Relaxed structures: Y3Au2Al3

In Y3Au2Al3, one Au atom in 6 was replaced by Ni, Pd or Cd. All runs used one cell of 24 atoms, in which the atoms and the lattice relaxed.

Y3Au2Al3 (P31m), relaxed in r2SCAN (VASP):
{"group": "P31m", "cell": {"a": 7.254, "c": 3.937}, "sites": [["Al", "3c", 0, 0.2304, 0.5], ["Au", "2b", "1/3", "2/3", 0.5001], ["Y", "3c", 0, 0.6039, 0.9999]]}

Y3Au2Al3 (P31m), relaxed in PBEsol (GPAW):
{"group": "P31m", "cell": {"a": 7.23, "c": 3.863}, "sites": [["Al", "3c", 0, 0.7684, 0.5001], ["Au", "2b", "1/3", "2/3", 0.4999], ["Y", "3c", 0, 0.3964, 0]]}

Ni substituting for Au in Y3Au2Al3 (P31m), 1 in 6, relaxed in r2SCAN (VASP):
{"group": "R3", "cell": {"a": 12.517, "c": 11.708}, "sites": [["Al", "9b", 0.0756, 0.5897, 0.5018], ["Al", "9b", 0.0762, 0.8194, 0.1691], ["Al", "9b", 0.0772, 0.8237, 0.4961], ["Au", "3a", 0, 0, 0.1643], ["Au", "3a", 0, 0, 0.8363], ["Au", "9b", 0.0011, 0.3358, 0.5], ["Ni", "3a", 0, 0, 0.4987], ["Y", "9b", 0.1946, 0.0668, 0.661], ["Y", "9b", 0.1952, 0.0648, 0.3386], ["Y", "9b", 0.2008, 0.4635, 0.6669]]}

Ni substituting for Au in Y3Au2Al3 (P31m), 1 in 6, relaxed in PBEsol (GPAW):
{"group": "R3", "cell": {"a": 12.458, "c": 11.514}, "sites": [["Al", "9b", 0.0763, 0.5893, 0.5029], ["Al", "9b", 0.0764, 0.5896, 0.8356], ["Al", "9b", 0.0775, 0.8241, 0.4953], ["Au", "3a", 0, 0, 0.163], ["Au", "3a", 0, 0, 0.8379], ["Au", "9b", 0.0007, 0.3321, 0.8333], ["Ni", "3a", 0, 0, 0.4985], ["Y", "9b", 0.1937, 0.0666, 0.6609], ["Y", "9b", 0.1945, 0.0644, 0.3383], ["Y", "9b", 0.2003, 0.4626, 0.6672]]}

Pd substituting for Au in Y3Au2Al3 (P31m), 1 in 6, relaxed in r2SCAN (VASP):
{"group": "R3", "cell": {"a": 12.549, "c": 11.763}, "sites": [["Al", "9b", 0.0763, 0.5903, 0.1671], ["Al", "9b", 0.0764, 0.8199, 0.8355], ["Al", "9b", 0.0767, 0.8209, 0.1642], ["Au", "3a", 0, 0, 0.5026], ["Au", "3a", 0, 0, 0.8312], ["Au", "9b", 0.0005, 0.3347, 0.1666], ["Pd", "3a", 0, 0, 0.1658], ["Y", "9b", 0.198, 0.0678, 0.3306], ["Y", "9b", 0.1988, 0.0671, 0.0026], ["Y", "9b", 0.2011, 0.464, 0.3335]]}

Pd substituting for Au in Y3Au2Al3 (P31m), 1 in 6, relaxed in PBEsol (GPAW):
{"group": "R3", "cell": {"a": 12.489, "c": 11.575}, "sites": [["Al", "9b", 0.0769, 0.8204, 0.8345], ["Al", "9b", 0.0769, 0.5895, 0.835], ["Al", "9b", 0.0772, 0.822, 0.4972], ["Au", "3a", 0, 0, 0.1639], ["Au", "3a", 0, 0, 0.8367], ["Au", "9b", 0.0005, 0.3327, 0.8333], ["Pd", "3a", 0, 0, 0.4991], ["Y", "9b", 0.1975, 0.0679, 0.664], ["Y", "9b", 0.1983, 0.0669, 0.3356], ["Y", "9b", 0.2008, 0.4635, 0.667]]}

Cd substituting for Au in Y3Au2Al3 (P31m), 1 in 6, relaxed in r2SCAN (VASP):
{"group": "R3", "cell": {"a": 12.378, "c": 12.305}, "sites": [["Al", "9b", 0.0757, 0.5876, 0.8285], ["Al", "9b", 0.0763, 0.8196, 0.506], ["Al", "9b", 0.0764, 0.8208, 0.8324], ["Au", "3a", 0, 0, 0.1679], ["Au", "3a", 0, 0, 0.8315], ["Au", "9b", 0.0054, 0.3365, 0.1668], ["Cd", "3a", 0, 0, 0.5002], ["Y", "9b", 0.1993, 0.4595, 0.3397], ["Y", "9b", 0.2011, 0.07, 0], ["Y", "9b", 0.2039, 0.4606, 0.9935]]}

Cd substituting for Au in Y3Au2Al3 (P31m), 1 in 6, relaxed in PBEsol (GPAW):
{"group": "R3", "cell": {"a": 12.528, "c": 11.687}, "sites": [["Al", "9b", 0.0764, 0.8202, 0.1743], ["Al", "9b", 0.0768, 0.8207, 0.4956], ["Al", "9b", 0.0781, 0.8228, 0.8305], ["Au", "3a", 0, 0, 0.4935], ["Au", "3a", 0, 0, 0.8377], ["Au", "9b", 0.003, 0.334, 0.8334], ["Cd", "3a", 0, 0, 0.1685], ["Y", "9b", 0.1969, 0.4589, 0.0051], ["Y", "9b", 0.1977, 0.0669, 0.6654], ["Y", "9b", 0.2019, 0.4604, 0.6625]]}
